Relaxed crystal structures

SrThV2O8 (I-4), relaxed in r2SCAN+U:
{"group": "I-4", "cell": {"a": 5.181, "c": 11.794}, "sites": [["Sr", "2b", 0, 0, 0.5], ["Th", "2d", 0, 0.5, 0.75], ["V", "2a", 0, 0, 0], ["V", "2c", 0, 0.5, 0.25], ["O", "8g", 0.2458, 0.1208, 0.0826], ["O", "8g", 0.8596, 0.75, 0.3234]]}

SrTa2V2O11 (Cc), relaxed in r2SCAN+U:
{"group": "Cc", "cell": {"a": 18.215, "b": 5.533, "c": 9.51, "beta": 99.75}, "sites": [["Sr", "4a", 0, 0.3002, 0], ["Ta", "4a", 0.1945, 0.2487, 0.1032], ["Ta", "4a", 0.3052, 0.251, 0.4739], ["V", "4a", 0.093, 0.2372, 0.723], ["V", "4a", 0.4067, 0.2639, 0.8299], ["O", "4a", 1.0039, 0.2742, 0.7241], ["O", "4a", 0.1342, 0.2428, 0.9002], ["O", "4a", 0.1064, 0.0388, 0.142], ["O", "4a", 0.1217, 0.5201, 0.1292], ["O", "4a", 0.2358, 0.2547, 0.3005], ["O", "4a", 0.2642, 0.4699, 0.0486], ["O", "4a", 0.2494, 0.969, 0.0672], ["O", "4a", 0.3921, 0.2472, 0.6438], ["O", "4a", 0.3793, 0.459, 0.3886], ["O", "4a", 0.3658, 0.9779, 0.4024], ["O", "4a", 0.4961, 0.2384, 0.8895]]}

SrThV2O8 (P21/c), relaxed in r2SCAN+U:
{"group": "P2_1/c", "cell": {"a": 8.312, "b": 7.255, "c": 10.939, "beta": 92.53}, "sites": [["Th", "4e", 0.1931, 0.1503, 0.9101], ["Sr", "4e", 0.6875, 0.1631, 0.4183], ["V", "4e", 0.4508, 0.1734, 0.1508], ["V", "4e", 0.9639, 0.1543, 0.6614], ["O", "4e", 0.3196, 1.0117, 0.0903], ["O", "4e", 0.8488, 0.9798, 0.5955], ["O", "4e", 0.4191, 0.3391, 0.0436], ["O", "4e", 0.9622, 0.3426, 0.5628], ["O", "4e", 0.6498, 0.1147, 0.1485], ["O", "4e", 0.1572, 0.0896, 0.6876], ["O", "4e", 0.4172, 0.2375, 0.2986], ["O", "4e", 0.9281, 0.2079, 0.8083]]}

SrCeV2O8 (P21/c), relaxed in r2SCAN+U:
{"group": "P2_1/c", "cell": {"a": 8.257, "b": 7.203, "c": 10.828, "beta": 92.47}, "sites": [["Ce", "4e", 0.192, 0.1461, 0.9067], ["Sr", "4e", 0.6898, 0.1703, 0.4222], ["V", "4e", 0.4482, 0.1795, 0.1527], ["V", "4e", 0.9667, 0.148, 0.6607], ["O", "4e", 0.3131, 0.0223, 0.0842], ["O", "4e", 0.8521, 0.97, 0.5941], ["O", "4e", 0.427, 0.3521, 0.0507], ["O", "4e", 0.9602, 0.3388, 0.5632], ["O", "4e", 0.6474, 0.1164, 0.1497], ["O", "4e", 0.1615, 0.0853, 0.6891], ["O", "4e", 0.4144, 0.2397, 0.3039], ["O", "4e", 0.9298, 0.1998, 0.8093]]}

SrCeV2O8 (I-4), no spin, relaxed in r2SCAN+U:
{"group": "I-4", "cell": {"a": 5.141, "c": 11.628}, "sites": [["Sr", "2b", 0, 0, 0.5], ["Ce", "2d", 0, 0.5, 0.75], ["V", "2a", 0, 0, 0], ["V", "2c", 0, 0.5, 0.25], ["O", "8g", 0.2468, 0.1232, 0.084], ["O", "8g", 0.8511, 0.7497, 0.3233]]}

SrThV2O8 (P21/c), relaxed in r2SCAN+U:
{"group": "P2_1/n", "cell": {"a": 5.189, "b": 11.896, "c": 10.339, "beta": 89.92}, "sites": [["Th", "4e", -0.0055, 0.3717, 0.6285], ["Sr", "4e", 0.504, 0.122, 0.622], ["V", "4e", 0.0052, 0.8696, 0.6252], ["V", "4e", 0.4928, 0.6203, 0.6252], ["O", "4e", 0.2666, 0.9403, 0.6931], ["O", "4e", 0.7778, 0.9511, 0.5601], ["O", "4e", 0.8591, 0.798, 0.7509], ["O", "4e", 0.1235, 0.7837, 0.5034], ["O", "4e", 0.2275, 0.5471, 0.5625], ["O", "4e", 0.7255, 0.5348, 0.6867], ["O", "4e", 0.633, 0.6893, 0.4976], ["O", "4e", 0.3813, 0.7038, 0.7483]]}

Sr2Th5V8O32 (P-4), relaxed in r2SCAN:
{"group": "P-4", "cell": {"a": 7.319, "c": 11.663}, "sites": [["Th", "1c", 0.5, 0.5, 0], ["Th", "4h", 0.2444, 0.2388, 0.2466], ["Sr", "2g", 0, 0.5, 0.4996], ["V", "1b", 0, 0, 0.5], ["V", "1d", 0.5, 0.5, 0.5], ["V", "2g", 0, 0.5, 0.0005], ["V", "4h", 0.2581, 0.2516, 0.7539], ["O", "4h", 0.1827, 0.9381, 0.5836], ["O", "4h", 0.684, 0.4364, 0.5835], ["O", "4h", 0.2012, 0.4408, 0.0785], ["O", "4h", 0.0552, 0.6755, 0.916], ["O", "4h", 0.3126, 0.4518, 0.831], ["O", "4h", 0.2078, 0.0577, 0.8251], ["O", "4h", 0.4513, 0.1984, 0.6787], ["O", "4h", 0.0631, 0.3056, 0.6787]]}

Th3V4O16 (P21), relaxed in r2SCAN:
{"group": "P2_1", "cell": {"a": 5.182, "b": 11.573, "c": 10.353, "beta": 89.76}, "sites": [["Th", "2a", 0.7471, 0.375, 0.3733], ["Th", "2a", 0.7541, 0.6347, 0.1167], ["Th", "2a", 0.2508, 0.1156, 0.3578], ["V", "2a", 0.7524, 0.8712, 0.3773], ["V", "2a", 0.2459, 0.622, 0.381], ["V", "2a", 0.7431, 0.1321, 0.1218], ["V", "2a", 0.2563, 0.3821, 0.1254], ["O", "2a", 1.018, 0.9484, 0.4436], ["O", "2a", 0.529, 0.9589, 0.3138], ["O", "2a", 0.6112, 0.7954, 0.5078], ["O", "2a", 0.8633, 0.7799, 0.2658], ["O", "2a", -0.0076, 0.5451, 0.3133], ["O", "2a", 0.5002, 0.5437, 0.4492], ["O", "2a", 0.379, 0.6939, 0.2607], ["O", "2a", 0.1086, 0.6998, 0.5114], ["O", "2a", 0.4918, 0.0597, 0.0566], ["O", "2a", 0.9821, 0.0571, 0.1993], ["O", "2a", 0.8864, 0.2052, 0.0019], ["O", "2a", 0.5969, 0.2124, 0.2517], ["O", "2a", 0.5198, 0.4572, 0.1956], ["O", "2a", 0.0386, 0.4743, 0.0677], ["O", "2a", 0.1054, 0.3027, 0.2524], ["O", "2a", 0.3644, 0.2943, 0.0088]]}

PrVO4 (P21/c), relaxed in r2SCAN+U:
{"group": "P2_1/n", "cell": {"a": 6.998, "b": 7.239, "c": 6.682, "beta": 104.92}, "sites": [["Pr", "4e", 0.2774, 0.1542, 0.1001], ["V", "4e", 0.3003, 0.1635, 0.6152], ["O", "4e", 0.2477, 0.9965, 0.4252], ["O", "4e", 0.3873, 0.3454, 0.5014], ["O", "4e", 0.4807, 0.104, 0.828], ["O", "4e", 0.1149, 0.2184, 0.7273]]}

SrThV2O8 (Pc), relaxed in r2SCAN:
{"group": "Pn", "cell": {"a": 7.038, "b": 7.221, "c": 6.776, "beta": 104.54}, "sites": [["Th", "2a", 0.2781, 0.8909, 0.1025], ["Sr", "2a", 0.7296, 0.5885, 0.9121], ["V", "2a", 0.304, 0.9203, 0.6263], ["V", "2a", 0.7031, 0.5996, 0.4004], ["O", "2a", 0.2476, 0.7685, 0.4255], ["O", "2a", 0.7462, 0.779, 0.5791], ["O", "2a", 0.409, 0.1, 0.5316], ["O", "2a", 0.6317, 0.4053, 0.5132], ["O", "2a", 0.466, 0.8476, 0.8424], ["O", "2a", 0.5141, 0.6516, 0.1964], ["O", "2a", 0.1132, 0.9731, 0.7342], ["O", "2a", 0.8872, 0.55, 0.2974]]}

SrTh4V6O24 (C2), relaxed in r2SCAN+U:
{"group": "C2", "cell": {"a": 7.297, "b": 11.729, "c": 11.573, "beta": 108.35}, "sites": [["Sr", "2b", 0, 0.7484, 0.5], ["Th", "4c", 0.8312, 0.2506, 0.1567], ["Th", "4c", 0.1658, 0.4995, 0.3327], ["V", "2a", 0, 0.4985, 0], ["V", "4c", 0.8376, 0.746, 0.1728], ["V", "4c", 0.167, 0.0012, 0.33], ["V", "2b", 0, 0.2526, 0.5], ["O", "4c", 0.131, 0.5759, 0.1322], ["O", "4c", 0.845, 0.4142, 0.0395], ["O", "4c", 0.6613, 0.8267, 0.2136], ["O", "4c", 0.0193, 0.8173, 0.1444], ["O", "4c", 0.9505, 0.6572, 0.2937], ["O", "4c", 0.7211, 0.68, 0.0403], ["O", "4c", 0.2852, 0.069, 0.4655], ["O", "4c", 0.0561, 0.0943, 0.2216], ["O", "4c", 0.9861, 0.9275, 0.3646], ["O", "4c", 0.3447, 0.9216, 0.2895], ["O", "4c", 0.8351, 0.3338, 0.5386], ["O", "4c", 0.1307, 0.1768, 0.6291]]}

PrVO4 (I41/amd), relaxed in r2SCAN+U:
{"group": "I4_1/amd", "origin": 2, "cell": {"a": 7.415, "c": 6.483}, "sites": [["Pr", "4a", 0, 0.75, 0.125], ["V", "4b", 0, 0.25, 0.375], ["O", "16h", 0, 0.0717, 0.2074]]}

PrVO4 (I41/a), relaxed in r2SCAN+U:
{"group": "I4_1/a", "origin": 2, "cell": {"a": 5.169, "c": 11.798}, "sites": [["Pr", "4a", 0, 0.25, 0.125], ["V", "4b", 0, 0.25, 0.625], ["O", "16f", 0.131, 0.0015, 0.703]]}
